Relaxed structures: R-3m RbDyO2(10-11) on I4/m Ga2Te5(101)

2 cells of RbDyO2(10-11) on 1 of Ga2Te5(101), with [1-210] along [1-1-1]; the film is strained by −2.2% and −4.8% in the plane and +1.8% along its normal. The learned potential PET-MAD placed the film on the substrate, for up to three pairs of terminations. DFT then relaxed up to 6 Å on each side of the interface, with the rest of the substrate held and the rest of the film rigid, and the same atoms of each slab alone.

The interface (14 Dy, 10 Ga, 28 O, 14 Rb and 25 Te atoms), relaxed in r2SCAN+rVV10:
91
Lattice="6.6256 0 0 1.7763 6.383 0 0 0 61.44" pbc="T T F"
Te 3.451 4.487 6.756
Te 6.546 1.798 7.753
Ga 2.31 2.756 8.194
Te 5.634 4.567 8.555
Te 3.327 0.951 9.784
Ga 0.714 0.62 10.012
Te 1.685 4.558 10.424
Te 6.384 1.681 12.254
Ga 7.345 5.58 12.67
Te 4.734 5.309 13.008
Te 2.256 1.714 13.973
Te 1.555 4.502 14.939
Ga 5.569 4.231 15.277
Te 4.754 1.747 15.693
Te 4.607 5.365 17.466
Ga 3.793 2.881 17.883
Te 1.181 2.61 18.221
Te 7.105 5.398 19.186
Te 4.628 1.803 20.152
Ga 2.016 1.532 20.489
Te 2.978 5.431 20.906
Te 1.055 2.666 22.679
Ga 0.24 0.182 23.096
Te 6.031 6.294 23.433
Te 3.553 2.699 24.399
Te 2.851 5.487 25.364
Ga 6.865 5.216 25.702
Te 6.051 2.732 26.118
Te 5.903 6.35 27.871
Ga 5.09 3.858 28.318
Te 2.524 3.595 28.866
Te 0.1 0.069 29.387
Te 5.983 2.776 30.531
Ga 3.386 2.58 31.253
Te 2.368 0.176 31.458
Rb 7.447 5.458 32.424
O 3.242 3.135 33.002
O 6.621 3.396 33.726
Dy 1.587 2.063 34.227
Dy 4.954 2.212 34.33
O 6.53 0.814 34.98
O 3.31 0.882 35.108
Rb 3.403 5.09 35.092
Rb 6.67 5.109 35.762
O 1.637 2.9 36.31
O 4.93 2.963 36.363
Dy 3.272 1.649 37.218
Dy 6.604 1.635 37.227
O 1.609 0.37 38.045
O 4.946 0.393 38.07
Rb 1.695 4.617 38.703
Rb 5.008 4.617 38.703
O 3.296 2.479 39.367
O 6.609 2.479 39.367
Dy 1.631 1.202 40.213
Dy 4.944 1.202 40.213
O 5.055 6.308 41.059
O 8.368 6.308 41.059
Rb 3.343 4.17 41.723
Rb 6.656 4.17 41.723
O 1.631 2.032 42.387
O 4.944 2.032 42.387
Dy 3.279 0.755 43.233
Dy 6.592 0.755 43.233
O 3.39 5.862 44.08
O 6.703 5.862 44.08
Rb 1.678 3.723 44.743
Rb 4.991 3.723 44.743
O 3.279 1.586 45.407
O 6.592 1.586 45.407
Dy 1.614 0.309 46.254
Dy 4.927 0.309 46.254
O 1.726 5.415 47.1
O 5.038 5.415 47.1
Rb 3.326 3.277 47.764
Rb 6.639 3.277 47.764
O 1.624 1.125 48.416
O 4.937 1.131 48.408
Dy 5.063 6.255 49.26
Dy 8.36 6.251 49.257
O 3.401 4.944 50.093
O 6.704 4.918 50.109
Rb 1.674 2.76 50.976
Rb 4.996 2.767 51.043
O 6.572 0.634 51.411
O 3.321 0.652 51.425
Dy 6.72 5.622 52.216
Dy 3.4 5.732 52.15
O 1.806 4.588 53.098
O 5.007 4.659 53.167
Rb 3.411 3.205 54.68

The strained slab of R-3m RbDyO2(10-11) alone (14 Dy, 28 O and 14 Rb atoms), relaxed in r2SCAN+rVV10:
56
Lattice="6.6256 0 0 1.7763 6.383 0 0 0 36" pbc="T T F"
Rb 1.62 4.904 6.819
O 6.641 3.281 8.124
O 3.21 3.337 8.187
Dy 1.62 2.176 9.114
Dy 4.926 2.297 9.053
O 3.3 0.891 9.85
O 6.545 0.862 9.817
Rb 3.355 5.15 10.312
Rb 6.651 5.15 10.264
O 4.945 2.989 11.139
O 1.618 2.962 11.154
Dy 3.285 1.658 11.999
Dy 6.583 1.651 11.997
O 1.617 0.395 12.828
O 4.93 0.39 12.836
Rb 1.69 4.629 13.484
Rb 5.003 4.629 13.484
O 3.291 2.492 14.148
O 6.604 2.492 14.148
Dy 1.626 1.214 14.994
Dy 4.939 1.214 14.994
O 5.05 6.321 15.84
O 8.363 6.321 15.84
Rb 3.338 4.183 16.504
Rb 6.651 4.183 16.504
O 1.626 2.045 17.168
O 4.939 2.045 17.168
Dy 3.274 0.768 18.014
Dy 6.587 0.768 18.014
O 3.385 5.874 18.861
O 6.698 5.874 18.861
Rb 1.673 3.736 19.524
Rb 4.986 3.736 19.524
O 3.274 1.599 20.188
O 6.587 1.599 20.188
Dy 1.609 0.321 21.035
Dy 4.922 0.321 21.035
O 1.721 5.428 21.881
O 5.033 5.428 21.881
Rb 3.321 3.29 22.545
Rb 6.634 3.29 22.545
O 1.619 1.138 23.197
O 4.933 1.144 23.189
Dy 5.058 6.268 24.041
Dy 8.355 6.264 24.038
O 6.699 4.931 24.89
O 3.396 4.957 24.874
Rb 1.67 2.773 25.757
Rb 4.991 2.78 25.824
O 6.568 0.647 26.192
O 3.316 0.665 26.206
Dy 3.395 5.744 26.931
Dy 6.715 5.634 26.997
O 1.802 4.6 27.879
O 5.002 4.672 27.948
Rb 3.406 3.217 29.461
